Relaxed structures from a DFT study of an N vacancy near the interface of Si3N4 on Si(001)

They can include metastable forms and reference structures, such as a clean host or a free molecule. Learned potentials proposed many of the starting structures, and made any amorphous part.

A periodic cell (H36N143Si326, net moment 1 μB), relaxed in HSE06:
505
Lattice="11.5491 11.5491 0 -11.5491 11.5491 0 0.5542 0.4135 28.1478" pbc="T T T"
Si -4.996 8.944 0.03
N -4.688 15.19 0.014
N -0.124 5.011 0.112
N -4.999 10.632 0.118
N 6.862 15.084 0.053
N -0.13 16.576 0.112
H 0.095 17.554 0.245
H 0.105 5.983 0.276
N 6.475 10.644 0.277
N -7.493 15.53 0.468
N 4.037 15.495 0.482
N -7.39 11.775 0.57
N 4.095 11.784 0.614
Si -1.853 12.013 0.803
Si 9.742 11.976 0.826
Si -1.842 20.078 0.886
Si -1.613 4.548 0.983
Si -1.841 8.475 0.966
Si -1.627 16.126 0.971
Si 2.505 3.478 1.136
Si -8.999 11.522 1.225
Si 2.479 15.02 1.157
Si -5.896 15.397 1.218
Si 5.635 15.359 1.232
Si 2.841 7.731 1.344
Si 2.49 11.527 1.268
Si 2.816 19.275 1.346
Si -5.902 11.418 1.407
Si 5.248 7.853 1.529
Si 5.538 11.42 1.517
Si -6.34 7.839 1.557
Si -1.594 2.366 2.221
Si -1.595 13.931 2.213
Si 2.133 5.67 2.345
Si -1.794 17.976 2.341
Si -1.777 6.39 2.372
Si 2.119 17.216 2.353
Si -5.664 5.816 2.519
Si -1.926 10.209 2.487
Si 9.623 10.192 2.486
Si -5.659 17.388 2.522
Si -9.39 9.645 2.576
Si 2.15 9.63 2.597
Si -5.553 13.483 2.555
Si 5.96 13.484 2.612
Si -9.28 13.363 2.69
Si 2.243 13.37 2.725
Si -5.835 9.687 2.933
Si 5.677 9.657 2.981
Si 0.186 6.06 3.7
Si -3.52 13.719 3.722
Si 8.022 13.711 3.734
Si 0.165 17.62 3.687
Si 0.201 2.151 3.783
Si -3.672 6.054 3.775
Si 0.085 9.88 3.777
Si 0.179 13.713 3.797
Si -3.667 17.615 3.769
Si 0.094 21.433 3.767
Si 3.966 5.781 3.89
Si 3.961 17.326 3.892
Si -3.73 9.853 3.959
Si 7.807 9.855 3.955
Si -7.401 13.485 4.042
Si 4.117 13.491 4.084
Si -7.714 9.743 4.22
Si 3.805 9.721 4.261
Si -3.626 4.082 5.121
Si 0.177 4.112 5.107
Si -3.624 15.638 5.113
Si 0.165 15.676 5.11
Si 0.161 19.479 5.142
Si 0.161 0.228 5.191
Si -3.701 7.889 5.246
Si 0.157 7.924 5.15
Si 7.848 7.894 5.245
Si -3.661 11.826 5.226
Si 0.154 11.779 5.196
Si 7.887 11.82 5.233
Si 3.931 7.687 5.344
Si -7.505 15.479 5.295
Si 4.032 15.49 5.318
Si 3.945 19.256 5.317
Si -7.545 11.68 5.488
Si 3.993 11.672 5.509
Si -1.725 4.06 6.518
Si -1.732 15.614 6.52
Si 2.059 4.033 6.56
Si -5.625 7.841 6.6
Si 2.004 7.84 6.63
Si 5.924 7.84 6.603
Si -1.748 7.858 6.56
Si -1.748 11.731 6.603
Si 9.806 11.732 6.601
Si -5.534 15.585 6.556
Si 2.045 15.593 6.568
Si 6.013 15.584 6.564
Si -1.745 19.414 6.556
Si 2.016 19.401 6.612
Si -5.541 11.739 6.684
Si 6.006 11.736 6.691
Si -9.538 11.757 6.683
Si 1.999 11.756 6.696
Si -1.742 2.153 7.918
Si -1.744 5.947 7.941
Si -1.745 13.703 7.918
Si -1.745 17.503 7.94
Si 2.034 2.157 7.984
Si -5.587 5.935 7.961
Si 2.042 5.926 7.969
Si 5.962 5.932 7.96
Si -9.485 9.773 7.972
Si -5.582 9.759 7.974
Si -1.75 9.77 7.955
Si 2.058 9.769 7.98
Si 5.966 9.756 7.979
Si 9.803 9.772 7.954
Si -5.577 13.701 7.977
Si 2.028 13.71 7.988
Si 5.971 13.698 7.983
Si 2.045 17.49 7.964
Si 0.133 2.151 9.348
Si -3.669 5.948 9.315
Si 0.152 5.928 9.345
Si 4.003 5.957 9.286
Si -3.671 9.74 9.341
Si 7.88 9.741 9.342
Si -7.534 9.776 9.304
Si 4.012 9.775 9.307
Si -7.545 13.706 9.292
Si -3.647 13.701 9.316
Si 4 13.706 9.293
Si 7.904 13.701 9.317
Si -3.669 17.498 9.314
Si 0.154 17.486 9.34
Si 4.003 17.508 9.286
Si 0.159 9.746 9.357
Si 0.128 13.701 9.351
Si 0.165 21.298 9.352
Si -7.535 11.736 10.592
Si -3.663 11.734 10.603
Si 0.161 11.726 10.628
Si 4.011 11.736 10.594
Si 7.887 11.735 10.604
Si 11.713 11.727 10.626
Si -3.674 4.066 10.717
Si 0.159 4.057 10.747
Si 3.994 4.071 10.68
Si -3.682 7.819 10.742
Si 4.009 7.846 10.7
Si 7.866 7.82 10.741
Si -3.674 15.615 10.715
Si 0.161 15.612 10.742
Si 3.995 15.62 10.68
Si 0.173 19.37 10.748
Si 4.012 19.396 10.698
Si 0.171 7.816 10.75
Si -5.604 11.771 11.922
Si 5.944 11.773 11.92
Si -1.756 11.671 11.967
Si 9.795 11.673 11.967
Si -9.447 11.755 11.953
Si 2.099 11.753 11.956
Si -5.64 15.632 12.042
Si 5.91 15.633 12.043
Si -1.759 4.069 12.094
Si 2.107 4.079 12.095
Si -5.635 7.827 12.101
Si -1.759 7.782 12.111
Si 2.114 7.828 12.122
Si 5.912 7.827 12.1
Si -1.757 15.62 12.09
Si 2.108 15.625 12.092
Si -1.758 19.334 12.107
Si 2.117 19.378 12.118
Si -5.572 9.868 13.277
Si 2.071 9.854 13.329
Si 5.973 9.87 13.273
Si -1.745 13.607 13.266
Si 9.803 13.607 13.271
Si -5.668 13.673 13.313
Si 5.88 13.675 13.313
Si 2.077 21.405 13.322
Si 2.145 2.103 13.351
Si -1.757 9.757 13.354
Si 9.793 9.759 13.353
Si 2.145 13.65 13.352
Si -1.752 5.914 13.596
Si 2.136 5.928 13.601
Si 5.878 5.909 13.559
Si -1.75 17.465 13.59
Si 2.141 17.474 13.595
Si 5.881 17.459 13.562
Si -3.696 13.567 14.527
Si 7.85 13.571 14.53
Si 0.18 2.024 14.592
Si -7.503 10.016 14.569
Si 4.044 10.018 14.568
Si 0.178 13.568 14.59
Si -3.688 9.736 14.68
Si 7.857 9.74 14.673
Si 0.155 9.774 14.711
Si 0.163 21.323 14.701
Si -7.525 13.738 14.789
Si 4.025 13.738 14.79
Si -3.739 5.841 14.926
Si -3.74 17.389 14.917
Si 0.209 5.919 14.987
Si 0.215 17.463 14.975
Si 4.022 5.919 15.112
Si 4.025 17.467 15.112
Si -3.699 11.719 15.923
Si 7.845 11.721 15.921
Si -7.428 8.213 15.969
Si 4.114 8.215 15.968
Si 0.094 11.721 16.016
Si 11.65 11.72 16.008
Si 0.173 3.786 16.102
Si -3.775 7.865 16.15
Si 7.77 7.865 16.135
Si -7.534 11.823 16.122
Si 4.014 11.824 16.124
Si -3.682 15.284 16.079
Si 0.176 15.333 16.096
Si 7.864 15.284 16.088
Si 0.285 7.975 16.244
Si 0.305 19.518 16.224
Si -7.553 15.348 16.573
Si 4.001 15.349 16.574
H -1.933 9.802 17.133
H 9.642 9.798 17.086
Si -1.749 3.146 17.286
Si -1.805 8.311 17.311
Si -1.861 12.221 17.28
Si 9.693 12.224 17.262
Si -1.747 14.691 17.277
Si -1.791 19.855 17.261
Si 2.352 8.675 17.391
Si -5.52 11.698 17.385
Si 6.027 11.698 17.39
Si -9.554 11.777 17.392
Si 1.992 11.781 17.392
Si 2.362 20.219 17.392
Si -5.643 8.524 17.461
Si 5.904 8.525 17.455
Si -5.378 14.757 17.646
Si 1.814 3.297 17.737
Si 6.173 14.756 17.661
Si 1.819 14.851 17.73
N -5.464 10.127 18.168
N 6.083 10.126 18.165
N -9.429 10.237 18.249
N 2.111 10.241 18.25
N 1.629 1.627 18.471
N 2.77 7.426 18.539
N -5.269 13.095 18.456
N 6.276 13.091 18.468
N 1.634 13.183 18.471
N 2.778 18.97 18.542
N -5.897 7.37 18.736
N 5.648 7.37 18.727
H -5.162 6.676 18.816
H 6.377 6.667 18.797
N -1.736 3.978 18.88
H 0.041 7.184 18.883
H -4.728 10.09 18.881
H 6.83 10.084 18.867
N -1.731 15.527 18.867
N -4.889 15.873 18.941
N 1.351 16.061 18.942
H 0.049 18.735 18.879
N 1.344 4.504 18.954
N 6.662 15.865 18.963
N 4.026 5.095 19.43
Si 4.177 6.828 19.401
N -0.404 9.873 19.436
Si -1.605 11.137 19.395
Si 9.946 11.123 19.357
N 4.031 16.634 19.443
Si 4.182 18.37 19.411
N -0.395 21.415 19.415
Si 1.36 7.328 19.533
Si 1.368 18.874 19.534
Si -1.712 8.697 19.624
Si -1.697 20.23 19.56
Si -3.31 4.043 19.689
Si -3.31 15.602 19.665
Si -0.211 4.221 19.769
Si 1.257 10.144 19.786
Si -0.204 15.776 19.753
Si 1.262 21.687 19.783
Si 0.788 1.343 20.036
N 8.758 10.032 20.038
Si 0.8 12.904 20.039
N -2.776 10.059 20.128
N -0.858 12.403 20.211
N 10.679 12.382 20.198
Si -5.124 13.24 20.215
Si 6.427 13.231 20.229
Si 5.383 15.841 20.207
Si -6.167 15.85 20.185
Si 2.482 4.893 20.264
Si 2.482 16.435 20.267
H -1.477 13.182 20.405
H 10.058 13.161 20.383
N 1.643 8.725 20.541
N 1.651 20.271 20.542
N 7.846 14.145 20.623
N -3.711 14.162 20.609
N 0.503 2.892 20.657
N 5.127 14.247 20.733
N -6.43 14.257 20.703
N 0.522 14.458 20.655
N 1.745 6.328 20.814
N -9.94 11.525 20.8
N 1.616 11.531 20.8
N 1.752 17.874 20.815
H -7.54 10.236 20.89
H 4.012 10.236 20.89
N -2.242 19.27 20.914
N -2.243 7.741 20.995
N -3.139 5.012 21.112
H 6.086 8.647 21.055
H -5.41 8.667 21.053
N -3.138 16.584 21.077
N 4.156 7.172 21.176
N 4.161 18.712 21.185
N -0.593 5.029 21.284
N -0.582 16.595 21.257
Si 2.579 7.717 21.527
Si 8.351 9.171 21.503
N -5.544 12.118 21.508
N 6.025 12.113 21.532
Si 2.584 19.263 21.531
H -5.009 5.775 21.622
Si -3.184 9.206 21.605
H -5.003 17.332 21.596
Si -1.942 6.127 21.7
N -4.91 9.23 21.737
N 6.629 9.226 21.692
N 5.791 16.65 21.676
N -5.755 16.66 21.653
Si -1.931 17.688 21.661
N 3.11 4.38 21.811
N 3.103 15.922 21.817
N -7.544 10.405 21.895
N 4.009 10.403 21.895
Si -0.295 3.445 22.049
Si -0.285 15.023 22.04
Si -3.226 15.129 21.985
Si 8.334 15.094 22.012
Si 4.301 5.709 22.205
Si -8.882 11.481 22.229
Si 2.67 11.476 22.23
Si -6.647 13.348 22.16
Si 4.916 13.334 22.19
Si 4.293 17.248 22.215
Si -5.832 10.581 22.294
Si 5.722 10.569 22.296
N -1.748 2.702 22.395
N -8.361 13.131 22.362
N 3.197 13.122 22.379
N -1.749 14.308 22.375
H 0.041 8.725 22.481
H 0.063 20.299 22.486
Si 2.527 3.116 22.836
H -0.529 11.585 22.809
H 11.051 11.585 22.752
Si 2.522 14.653 22.84
N -0.243 7.938 23.05
N -0.228 19.49 23.022
N 2.408 8.085 23.11
N 9.001 9.497 23.091
N 2.422 19.629 23.117
N 0.846 3.05 23.216
N -2.569 9.53 23.235
N 0.837 14.596 23.219
N -2.259 6.395 23.431
N -2.239 17.965 23.392
N 8.034 15.307 23.725
N -3.532 15.36 23.694
Si -1.73 8.068 23.834
N 2.092 10.849 23.799
N -9.445 10.853 23.804
N -0.659 11.533 23.817
N 10.912 11.512 23.758
N -6.09 13.589 23.817
Si -1.72 19.635 23.802
N 4.245 5.959 23.911
Si 1.112 7.424 23.937
N -3.315 12.492 23.867
N 5.468 13.557 23.858
Si 9.146 13.902 23.936
Si -2.428 13.961 23.901
N 4.232 17.488 23.923
Si 1.112 18.986 23.937
N -5.484 10.822 24.005
N 6.058 10.808 24.013
N 8.271 12.414 23.995
N 1.39 5.789 24.104
Si 9.272 10.947 24.106
N 1.376 17.348 24.12
H 4.422 7.941 24.25
Si -2.316 11.075 24.184
Si 2.656 9.259 24.308
H 4.422 19.473 24.267
Si 2.668 20.813 24.306
N 3.103 3.536 24.378
Si -4.95 12.43 24.446
N 3.096 15.069 24.382
Si -3.142 5.288 24.491
H 0.636 5.267 24.535
Si 6.604 12.391 24.496
Si -3.138 16.886 24.454
H 0.617 16.833 24.555
Si 2.863 5.213 24.75
N -7.253 8.833 24.7
N 4.281 8.84 24.699
Si 0.479 2.76 24.842
Si 0.8 11.55 24.773
Si 0.447 14.304 24.844
Si 2.842 16.746 24.756
N -4.481 17.882 24.839
Si 0.792 23.104 24.755
N -4.492 6.26 24.903
Si 5.527 5.665 25.011
Si 5.501 17.172 25.029
N -1.219 2.513 25.08
N -1.259 14.079 25.069
Si 4.471 14.328 25.09
Si -7.056 14.359 25.071
N 1.395 8.445 25.317
Si -5.986 9.77 25.287
Si 5.532 9.786 25.309
N 1.384 20.032 25.307
N 1.328 1.488 25.518
N 1.296 13.04 25.54
N -1.484 20.069 25.509
N -1.453 8.396 25.554
N -6.292 15.716 25.784
N 5.237 15.675 25.807
N 0.428 4.095 25.91
N -2.741 10.831 25.859
N 0.405 15.639 25.912
N -2.419 4.858 26.027
N -2.421 16.459 25.992
N 0.337 10.722 26.144
N 0.239 22.322 26.132
N 6.979 8.958 26.224
Si 8.809 9.638 26.172
N 6.558 12.48 26.246
N -4.962 12.559 26.188
Si 0.072 20.625 26.226
Si -1.208 3.714 26.264
N -4.564 8.826 26.281
Si 0.106 9.047 26.254
N -7.595 13.29 26.312
N 3.92 13.274 26.339
Si -1.241 15.288 26.25
Si -4.768 7.057 26.447
Si 6.83 7.158 26.376
Si -2.731 9.22 26.355
N 2.848 5.363 26.492
N -6.784 10.579 26.526
N 2.823 16.881 26.496
N 5.265 6.548 26.559
N 4.697 10.565 26.551
N 5.203 18.056 26.571
Si -9.215 13.272 26.926
H -7.504 10.044 26.988
H 3.954 10.027 26.973
Si -3.545 11.935 27.034
Si -6.496 12.182 27
Si 4.993 12.153 27.048
Si 2.297 13.27 26.957
Si 4.482 5.102 27.069
Si 4.446 16.605 27.082
Si 1.452 4.585 27.163
Si 7.918 11.879 27.196
Si 1.424 16.125 27.17
H -1.251 3.231 27.647
H -1.31 14.814 27.633
N -3.665 18.264 27.617
Si -2.955 5.074 27.689
N -3.745 6.575 27.696
Si -2.948 16.72 27.654
Si 0.423 11.082 27.822
H -2.974 18.991 27.802
Si 0.465 22.634 27.816
N 2.096 3.188 27.928
N 8.895 9.163 27.927
N 9.095 12.794 27.861
N -2.527 12.883 27.906
N 0.038 9.261 28.02
N -9.496 11.883 27.969
N 2.002 11.894 28.014
N 2.062 14.735 27.952
N 0.094 20.821 28.003
H -3.156 7.31 28.072
H 2.991 8.328 28.069
N -2.715 8.995 28.063
Si 7.163 9.387 28.141
H 7.721 14.527 28.117
H -3.819 14.635 28.054
H 2.998 19.868 28.062
